Relaxed crystal structures

Ag2CdSeI2 (Cmc21), relaxed in HSE06+D3:
{"group": "Cmc2_1", "cell": {"a": 13.7, "b": 7.626, "c": 7.276}, "sites": [["Ag", "8b", 0.1568, 0.1732, 0], ["Cd", "4a", 0, 0.3843, 0.4642], ["Se", "4a", 0, 0.3171, 0.1203], ["I", "8b", 0.1628, 0.1848, 0.6098]]}

HgCdSe2 (P-4m2), relaxed in HSE06+D3:
{"group": "P-4m2", "cell": {"a": 4.296, "c": 6.056}, "sites": [["Cd", "1a", 0, 0, 0], ["Hg", "1c", 0.5, 0.5, 0.5], ["Se", "2g", 0, 0.5, 0.2476]]}

HgCdO2 (C2/m), relaxed in HSE06+D3:
{"group": "C2/m", "cell": {"a": 5.913, "b": 3.433, "c": 5.94, "beta": 91.84}, "sites": [["Cd", "2a", 0, 0, 0], ["Hg", "2d", 0.5, 0, 0.5], ["O", "4i", 0.3444, 0, 0.2006]]}

Hg4CdO5 (C2), relaxed in HSE06+D3:
{"group": "C2", "cell": {"a": 6.031, "b": 3.502, "c": 14.664, "beta": 89.74}, "sites": [["Cd", "2a", 0, 0, 0], ["Hg", "4c", 0.523, 0.0116, 0.1933], ["Hg", "4c", 0.6191, 0.372, 0.3989], ["O", "4c", 0.3404, -0.0012, 0.0803], ["O", "4c", 0.734, 0.0279, 0.2987], ["O", "2b", 0, 0.2072, 0.5]]}

Hg4CdO5 (Imm2), relaxed in HSE06+D3:
{"group": "Imm2", "cell": {"a": 16.669, "b": 5.388, "c": 3.407}, "sites": [["Cd", "2a", 0, 0, 0], ["Hg", "4c", 0.1949, 0, 0.2136], ["Hg", "4c", 0.3981, 0, 0.1662], ["O", "4c", 0.0877, 0, 0.4903], ["O", "4c", 0.2938, 0, 0.8661], ["O", "2b", 0, 0.5, -0.0072]]}

CdO (Fm-3m), relaxed in HSE06+D3:
{"group": "Fm-3m", "cell": {"a": 4.66}, "sites": [["Cd", "4a", 0, 0, 0], ["O", "4b", 0.5, 0.5, 0.5]]}

Hg4CdO5 (C2), relaxed in HSE06+D3:
{"group": "C2", "cell": {"a": 11.264, "b": 3.329, "c": 8.562, "beta": 111.45}, "sites": [["Cd", "2a", 0, 0, 0], ["Hg", "4c", 0.1997, 0.1149, 0.8086], ["Hg", "4c", 0.4022, 0.0602, 0.6068], ["O", "4c", 0.0926, 0.4748, 0.9018], ["O", "4c", 0.3079, 0.7343, 0.724], ["O", "2b", 0, 0.9033, 0.5]]}

CdAu2HfO4 (P2/m), relaxed in HSE06+D3:
{"group": "P2/m", "cell": {"a": 5.879, "b": 3.288, "c": 6.429, "beta": 108.49}, "sites": [["Cd", "1a", 0, 0, 0], ["Hf", "1e", 0.5, 0.5, 0], ["Au", "1g", 0.5, 0, 0.5], ["Au", "1f", 0, 0.5, 0.5], ["O", "2m", 0.4273, 0, 0.1724], ["O", "2n", 0.8625, 0.5, 0.1684]]}

Hg4CdO5 (C2), relaxed in HSE06+D3:
{"group": "C2", "cell": {"a": 6.098, "b": 3.469, "c": 14.72, "beta": 95.97}, "sites": [["Cd", "2a", 0, 0, 0], ["Hg", "4c", 0.2787, 0.2926, 0.1933], ["Hg", "4c", 0.0963, 0.2749, 0.3988], ["O", "4c", 0.345, 0.0157, 0.0805], ["O", "4c", 0.1931, 0.6098, 0.2982], ["O", "2b", 0, 0.9423, 0.5]]}

Hg4CdO5 (P1), relaxed in HSE06+D3:
{"group": "P1", "cell": {"a": 3.486, "b": 3.507, "c": 14.681, "alpha": 88.56, "beta": 88.01, "gamma": 120.11}, "sites": [["Cd", "1a", 0, 0, 0], ["Hg", "1a", 1.0066, 0.4929, 0.1934], ["Hg", "1a", 0.1655, 0.9151, 0.3987], ["Hg", "1a", 0.3608, 0.3467, 0.6009], ["Hg", "1a", 0.569, 0.1034, 0.8063], ["O", "1a", 0.669, 0.3198, 0.0803], ["O", "1a", 0.4061, 0.6971, 0.2983], ["O", "1a", 0.9304, 0.1338, 0.5001], ["O", "1a", 0.7948, 0.5509, 0.701], ["O", "1a", 0.3628, 0.7108, 0.9195]]}

Hg4CdO5 (C2), relaxed in HSE06+D3:
{"group": "C2", "cell": {"a": 6.035, "b": 3.507, "c": 15.139, "beta": 100.88}, "sites": [["Cd", "2a", 0, 0, 0], ["Hg", "4c", 0.8986, 0.0427, 0.1956], ["Hg", "4c", 0.0725, 0.4245, 0.4005], ["O", "4c", 0.689, 0.0027, 0.0785], ["O", "4c", 0.1467, 0.0801, 0.3031], ["O", "2b", 0, 0.7594, 0.5]]}
